Relaxed structures: P-3m1 Ba3MgNb2O9(10-12) on Amm2 KNbO3(010)

1 cell of Ba3MgNb2O9(10-12) on 3 of KNbO3(010), with [1-210] along [001]; the film is strained by −1.1% and −2.7% in the plane and +1.4% along its normal. The learned potential PET-MAD placed the film on the substrate, for up to three pairs of terminations. DFT then relaxed up to 6 Å on each side of the interface, with the rest of the substrate held and the rest of the film rigid, and the same atoms of each slab alone.

The interface (21 Ba, 21 K, 7 Mg, 35 Nb and 126 O atoms), relaxed in r2SCAN+rVV10:
210
Lattice="0 5.7014 0 -11.8963 0 0 0 0 53.76" pbc="T T F"
O -9.913 1.568 6.688
O -5.947 1.568 6.688
O -1.982 1.568 6.688
K -11.895 0.03 7.653
K -7.929 0.03 7.653
K -3.964 0.03 7.653
O -7.931 3.104 7.943
O -3.966 3.104 7.943
O 0 3.104 7.943
Nb -9.914 2.7 8.042
Nb -5.949 2.7 8.042
Nb -1.983 2.7 8.042
O -9.914 4.515 9.272
O -5.948 4.515 9.272
O -1.983 4.515 9.272
O -9.914 1.567 9.476
O -5.949 1.567 9.476
O -1.984 1.567 9.476
O -7.932 0.091 10.813
O -3.967 0.091 10.813
O -0.002 0.091 10.813
K -11.893 2.858 10.838
K -7.928 2.858 10.838
K -3.962 2.858 10.838
Nb -9.899 5.601 10.79
Nb -5.934 5.601 10.79
Nb -1.968 5.601 10.79
O -9.914 1.504 12.231
O -5.948 1.504 12.231
O -1.983 1.504 12.231
O -9.914 4.355 12.205
O -5.948 4.355 12.205
O -1.983 4.355 12.205
Nb -9.914 2.756 13.639
Nb -5.948 2.756 13.639
Nb -1.983 2.756 13.639
O -7.931 2.938 13.639
O -3.965 2.938 13.639
O 0 2.938 13.639
K -7.931 5.684 13.639
K -3.965 5.684 13.639
K 0 5.684 13.639
O -9.914 1.504 15.047
O -5.948 1.504 15.047
O -1.983 1.504 15.047
O -9.914 4.355 15.072
O -5.948 4.355 15.072
O -1.983 4.355 15.072
O -7.931 0.087 16.48
O -3.965 0.087 16.48
O 0 0.087 16.48
K -7.931 2.833 16.48
K -3.965 2.833 16.48
K 0 2.833 16.48
Nb -9.914 5.606 16.48
Nb -5.948 5.606 16.48
Nb -1.983 5.606 16.48
O -9.914 1.504 17.914
O -5.948 1.504 17.914
O -1.983 1.504 17.914
O -9.914 4.355 17.889
O -5.948 4.355 17.889
O -1.983 4.355 17.889
Nb -9.914 2.756 19.322
Nb -5.948 2.756 19.322
Nb -1.983 2.756 19.322
O -7.931 2.938 19.322
O -3.965 2.938 19.322
O 0 2.938 19.322
K -7.931 5.684 19.322
K -3.965 5.684 19.322
K 0 5.684 19.322
O -9.924 1.523 20.733
O -5.939 1.494 20.732
O -1.989 1.494 20.712
O -5.946 4.322 20.741
O -9.914 4.356 20.788
O -1.965 4.358 20.802
O -7.935 0.12 22.084
K -3.94 2.851 22.08
Nb -6.012 5.595 22.108
O -11.866 0.114 22.19
O -3.979 0.054 22.177
K -11.855 2.843 22.194
K -8.001 2.825 22.16
Nb -9.943 5.588 22.221
Nb -2.004 5.659 22.187
O -1.948 1.613 23.493
O -5.96 1.427 23.567
O -9.879 4.338 23.628
O -6.147 4.416 23.581
O -9.806 1.469 23.691
O -1.928 4.494 23.661
O -4.108 3.333 24.674
Nb -5.901 2.752 24.816
K -4.069 0.025 24.939
Nb -2.012 2.845 24.956
O -11.825 2.801 25.104
K -11.816 5.621 25.146
K -7.958 5.663 25.102
Nb -9.891 2.692 25.151
O -7.854 2.979 25.162
O -2.926 1.766 25.978
O -5.701 1.929 26.483
O -9.773 1.386 26.557
O -9.809 4.153 26.638
O -1.751 4.066 26.7
O -1.135 1.045 27.128
O -7.601 5.453 27.875
Ba -7.681 2.599 28.051
Nb -1.751 5.399 28.099
O -3.709 5.484 28.112
Ba -3.666 2.593 28.201
Nb -9.583 5.405 28.182
Ba -11.557 2.62 28.263
O -11.52 5.298 28.444
Mg -5.678 5.542 28.407
O -9.501 1.168 29.475
O -9.408 4.086 29.539
O -1.764 1.135 29.739
O -5.698 1.249 29.729
O -5.702 4.003 29.688
O -1.726 3.987 29.664
O -11.609 2.608 31.057
Mg -9.591 2.605 31.1
Nb -5.719 2.633 31.073
Ba -11.593 5.453 31.117
Ba -7.679 5.478 31.131
Ba -3.643 5.459 31.149
O -7.603 2.609 31.213
O -3.696 2.621 31.151
Nb -1.632 2.59 31.17
O -1.679 1.22 32.52
O -1.687 3.997 32.519
O -9.617 1.147 32.645
O -5.65 1.182 32.581
O -5.652 4.031 32.583
O -9.616 4.068 32.646
Ba -11.607 2.606 34.046
Ba -7.63 2.608 34.045
Ba -3.653 2.607 34.046
Nb -9.668 5.458 33.975
O -7.629 5.462 34.045
O -3.694 5.456 34.013
Mg -1.681 5.458 34.045
O -11.565 5.465 34.072
Nb -5.591 5.459 34.114
O -5.646 1.147 35.443
O -5.639 4.071 35.444
O -9.612 1.18 35.507
O -9.61 4.033 35.505
O -1.679 1.218 35.57
O -1.68 3.997 35.569
O -7.654 2.606 36.937
Nb -1.732 2.607 36.899
O -11.589 2.611 36.969
Nb -9.551 2.608 37.038
Mg -5.641 2.608 36.969
O -3.629 2.615 36.996
Ba -11.589 5.459 36.969
Ba -7.613 5.458 36.97
Ba -3.67 5.457 36.97
O -9.599 1.22 38.368
O -1.673 1.182 38.429
O -9.606 3.997 38.367
O -1.675 4.031 38.431
O -5.64 1.147 38.493
O -5.639 4.068 38.494
Nb -5.691 5.458 39.823
Ba -11.573 2.607 39.894
Ba -7.63 2.606 39.894
Ba -3.653 2.608 39.893
O -11.614 5.456 39.861
Mg -9.601 5.458 39.893
O -7.589 5.465 39.92
O -3.653 5.462 39.893
Nb -1.615 5.459 39.962
O -1.67 1.147 41.291
O -1.662 4.071 41.292
O -9.599 1.218 41.418
O -5.635 1.18 41.355
O -9.6 3.997 41.417
O -5.633 4.033 41.353
O -3.687 2.579 42.747
Ba -3.623 5.478 42.742
Nb -9.684 2.605 42.804
O -7.58 2.631 42.793
Nb -5.603 2.606 42.843
Mg -1.672 2.581 42.831
Ba -11.545 5.465 42.846
Ba -7.694 5.458 42.804
O -11.575 2.603 42.879
O -9.52 1.197 44.244
O -5.62 1.242 44.218
O -1.811 4.131 44.191
O -5.55 3.939 44.256
O -9.553 4.015 44.258
O -1.748 1.261 44.553
Mg -5.592 5.454 45.434
Ba -3.611 2.539 45.679
Nb -1.705 5.242 45.655
O -11.647 5.477 45.703
Ba -7.742 2.592 45.782
O -7.509 5.44 45.792
Ba -11.493 2.569 45.998
Nb -9.482 5.437 45.984
O -3.684 5.584 45.967
O -1.725 3.885 46.922
O -9.571 1.197 47.041
O -9.562 3.989 47.047

The strained slab of P-3m1 Ba3MgNb2O9(10-12) alone (21 Ba, 7 Mg, 14 Nb and 63 O atoms), relaxed in r2SCAN+rVV10:
105
Lattice="0 5.7014 0 -11.8963 0 0 0 0 33.6" pbc="T T F"
O -1.709 1.21 6.722
O -1.717 4.004 6.723
O -9.561 3.899 6.856
Ba -11.685 2.587 7.813
Nb -1.798 5.455 7.784
O -7.601 5.601 7.809
Ba -3.552 2.611 7.98
O -3.77 5.455 7.987
Ba -7.663 2.561 8.088
Nb -9.571 5.256 8.116
O -11.537 5.49 8.074
Mg -5.689 5.474 8.346
O -9.535 1.28 9.209
O -1.764 1.218 9.528
O -5.743 3.961 9.518
O -1.729 4.037 9.516
O -5.663 1.257 9.562
O -9.473 4.154 9.586
O -11.606 2.626 10.882
Mg -9.611 2.597 10.944
Nb -5.686 2.627 10.934
Ba -11.632 5.487 10.918
O -7.6 2.597 11.02
Nb -1.602 2.627 10.969
O -3.703 2.651 10.97
Ba -7.665 5.5 11.024
Ba -3.59 5.479 10.965
O -5.651 1.202 12.414
O -1.681 1.24 12.353
O -1.688 4.017 12.351
O -5.654 4.051 12.416
O -9.619 1.166 12.478
O -9.618 4.088 12.479
Nb -9.67 5.478 13.807
O -3.696 5.476 13.846
Ba -11.608 2.626 13.878
Ba -7.631 2.628 13.877
Ba -3.655 2.627 13.879
O -11.567 5.485 13.905
O -7.631 5.482 13.878
Nb -5.593 5.479 13.947
Mg -1.683 5.478 13.877
O -9.613 1.2 15.34
O -5.648 1.166 15.275
O -9.611 4.053 15.338
O -5.641 4.091 15.277
O -1.681 1.237 15.403
O -1.682 4.017 15.402
Nb -1.733 2.627 16.731
O -11.591 2.631 16.802
O -7.655 2.625 16.77
Mg -5.643 2.627 16.801
O -3.63 2.635 16.829
Ba -11.591 5.479 16.801
Ba -7.615 5.478 16.802
Ba -3.672 5.477 16.802
Nb -9.553 2.628 16.871
O -9.601 1.24 18.201
O -9.608 4.017 18.199
O -5.642 1.166 18.326
O -1.675 1.202 18.262
O -5.641 4.088 18.327
O -1.677 4.051 18.264
Ba -11.575 2.627 19.726
Ba -7.632 2.626 19.726
Ba -3.655 2.628 19.725
O -11.615 5.476 19.694
Mg -9.602 5.478 19.725
Nb -5.693 5.478 19.655
O -3.654 5.482 19.726
O -7.59 5.485 19.753
Nb -1.616 5.479 19.795
O -1.671 1.166 21.123
O -1.664 4.091 21.125
O -5.637 1.2 21.188
O -9.602 4.017 21.25
O -5.635 4.053 21.186
O -9.601 1.237 21.251
Nb -9.686 2.625 22.637
O -3.689 2.599 22.579
O -7.582 2.65 22.626
Ba -7.696 5.478 22.637
Ba -3.625 5.498 22.574
O -11.576 2.623 22.712
Nb -5.604 2.626 22.676
Mg -1.674 2.601 22.663
Ba -11.546 5.485 22.679
O -1.813 4.151 24.023
O -9.522 1.217 24.077
O -5.622 1.262 24.05
O -9.555 4.035 24.091
O -5.552 3.959 24.089
O -1.75 1.281 24.385
Mg -5.593 5.473 25.267
Ba -3.613 2.559 25.512
Nb -1.707 5.262 25.487
O -11.648 5.497 25.536
Ba -7.743 2.612 25.614
O -7.511 5.459 25.625
Ba -11.495 2.589 25.83
Nb -9.483 5.457 25.817
O -3.686 5.604 25.8
O -1.727 3.905 26.754
O -9.573 1.217 26.874
O -9.564 4.008 26.88
